Relaxed surfaces of SeO2 (Pna21)

Miller indices refer to the conventional cell with roughly a = 8.1 Å, b = 5.0 Å, c = 4.3 Å. A slab's termination, or an adsorbate's site, needn't be the most stable one. Unless it was free, the lattice is the bulk crystal's, which may come from another functional.

A (110) slab (24 O and 12 Se atoms), relaxed in r2SCAN+rVV10:
36
Lattice="4.2897 0 0 0 9.5166 0 0 0 25.1911" pbc="T T F"
O 3.397 1.713 6.871
Se 3.502 0.14 7.188
O 3.525 6.799 7.375
O 0.929 9.461 7.722
Se 1.457 3.627 7.982
O 3.157 4.208 8.05
O 1.016 5.254 8.687
Se 3.599 5.897 8.695
O 3.08 0.021 8.969
O 1.336 2.648 9.26
Se 1.369 9.32 9.524
O 1.275 7.731 9.773
O 3.444 4.371 11.189
Se 3.552 2.778 11.421
O 3.436 9.415 11.649
O 0.968 2.557 11.983
Se 1.392 6.211 12.23
O 3.094 6.822 12.285
O 0.949 7.87 12.906
Se 3.537 8.481 12.961
O 3.113 2.618 13.208
O 1.291 5.277 13.543
Se 1.407 2.397 13.77
O 1.3 0.804 14.002
O 3.419 6.961 15.418
Se 3.514 5.372 15.667
O 3.481 2.527 15.931
O 0.935 5.154 16.222
Se 1.454 8.794 16.496
O 3.161 9.437 16.504
O 1.012 0.967 17.141
Se 3.601 1.548 17.21
O 3.074 5.231 17.469
O 1.38 7.893 17.817
Se 1.358 5.035 18.003
O 1.252 3.462 18.321

A (120) slab (40 O and 20 Se atoms), relaxed in r2SCAN+rVV10 with the first 24 atoms held:
60
Lattice="4.2897 0 0 0 16.9821 0 0 0 26.3092" pbc="T T F"
O 3.111 9.099 11.013
Se 1.409 12.818 10.962
O 3.111 13.393 11.171
O 3.449 16.063 11.204
O 1.305 7.137 11.337
Se 1.409 8.739 11.507
Se 3.554 1.927 11.696
O 3.449 3.529 11.866
O 1.305 11.585 11.999
O 0.966 14.255 12.032
O 0.966 1.567 12.19
Se 3.554 14.83 12.241
Se 1.409 5.052 13.335
O 3.111 1.333 13.386
O 3.111 5.627 13.544
O 3.449 8.297 13.577
O 1.305 16.353 13.71
Se 1.409 0.973 13.88
Se 3.554 11.143 14.069
O 3.449 12.745 14.239
O 1.305 3.819 14.372
O 0.966 6.489 14.405
Se 3.554 7.064 14.613
O 0.966 10.783 14.563
Se 3.616 0.442 6.996
O 3.514 2.047 7
O 1.036 0.105 7.428
Se 1.494 3.613 8.586
O 3.193 16.923 8.686
O 3.196 4.162 8.791
O 3.568 6.841 8.784
O 1.439 14.88 8.931
Se 1.487 16.46 9.155
Se 3.539 9.669 9.324
O 3.424 11.269 9.423
O 1.375 2.348 9.581
O 1.055 5.016 9.674
Se 3.639 5.638 9.838
O 0.963 9.345 9.804
Se 1.492 14.234 15.716
O 3.112 10.527 15.75
O 3.197 14.874 15.87
O 3.506 0.556 16
O 1.284 8.613 16.126
Se 1.407 10.221 16.263
Se 3.498 3.36 16.447
O 3.404 4.962 16.612
O 1.428 13.045 16.783
O 1.046 15.721 16.759
O 0.917 3.014 16.931
Se 3.635 16.254 16.975
Se 1.422 6.477 18.08
O 3.056 2.775 18.157
O 3.129 7.107 18.216
O 3.455 9.798 18.415
O 1.233 0.847 18.553
Se 1.341 2.448 18.625
O 1.375 5.282 19.142
O 0.973 7.946 19.17
Se 3.551 8.483 19.328

A (010) slab (24 O and 12 Se atoms), relaxed in r2SCAN+rVV10:
36
Lattice="4.2897 0 0 0 8.1205 0 0 0 28.116" pbc="T T F"
Se 3.56 0.748 7.014
O 0.981 0.296 7.326
O 3.458 2.277 7.497
O 1.396 5.861 8.089
O 3.138 7.885 8.477
Se 1.434 7.299 8.782
Se 1.392 3.298 9.411
O 3.097 3.75 9.81
O 1.269 1.811 10.031
O 3.425 6.309 10.608
O 0.951 4.356 10.862
Se 3.537 4.824 11.239
Se 3.545 0.783 11.907
O 0.958 0.283 12.261
O 3.445 2.26 12.551
O 1.295 5.863 13.092
O 3.103 7.833 13.343
Se 1.399 7.349 13.712
Se 1.399 3.289 14.404
O 3.103 3.773 14.773
O 1.295 1.803 15.024
O 3.445 6.32 15.566
O 0.958 4.343 15.855
Se 3.545 4.843 16.209
Se 3.537 0.764 16.877
O 0.951 0.296 17.254
O 3.425 2.248 17.508
O 1.269 5.872 18.085
O 3.097 7.81 18.306
Se 1.392 7.358 18.705
Se 1.434 3.238 19.334
O 3.138 3.825 19.639
O 1.396 1.801 20.027
O 3.458 6.337 20.619
O 0.981 4.356 20.79
Se 3.56 4.808 21.102

A (210) slab (32 O and 16 Se atoms), relaxed in r2SCAN+rVV10 with the first 22 atoms held:
48
Lattice="4.2897 0 0 0 12.8234 0 0 0 28.3928" pbc="T T F"
O 0.966 3.606 11.451
O 3.449 0.991 12.011
O 1.305 6.69 12.016
O 3.111 4.075 12.576
Se 1.409 4.05 13.187
O 3.449 8.898 13.235
O 3.111 11.575 13.466
Se 3.554 0.541 13.558
Se 1.409 10.981 13.611
O 0.966 12.77 13.703
O 1.305 2.623 13.934
Se 3.554 7.471 13.983
O 0.966 7.446 14.594
O 3.449 4.832 15.153
O 1.305 10.531 15.158
O 3.111 7.916 15.718
Se 1.409 7.891 16.329
O 3.449 12.739 16.377
O 3.111 2.592 16.608
Se 3.554 4.381 16.7
Se 1.409 1.998 16.754
O 0.966 3.787 16.846
O 3.534 1.273 6.99
Se 3.593 12.668 7.69
O 1.022 12.561 8.306
O 3.508 9.975 8.846
O 3.162 0.233 9.459
Se 1.455 0.197 10.027
O 3.44 5.031 10.06
O 3.131 7.751 10.346
Se 3.574 9.563 10.389
Se 1.429 7.186 10.48
O 0.993 8.951 10.6
O 1.339 11.623 10.819
Se 3.541 3.64 10.852
O 1.301 6.462 17.072
Se 3.527 11.317 17.13
O 0.943 11.269 17.728
O 1.316 1.555 18.291
O 3.447 8.687 18.32
O 3.083 11.769 18.877
Se 1.367 11.745 19.451
O 3.124 6.386 19.688
Se 3.563 8.171 19.843
Se 1.407 5.812 19.956
O 0.979 7.619 19.966
O 1.266 10.359 20.259
O 1.363 5.393 21.489
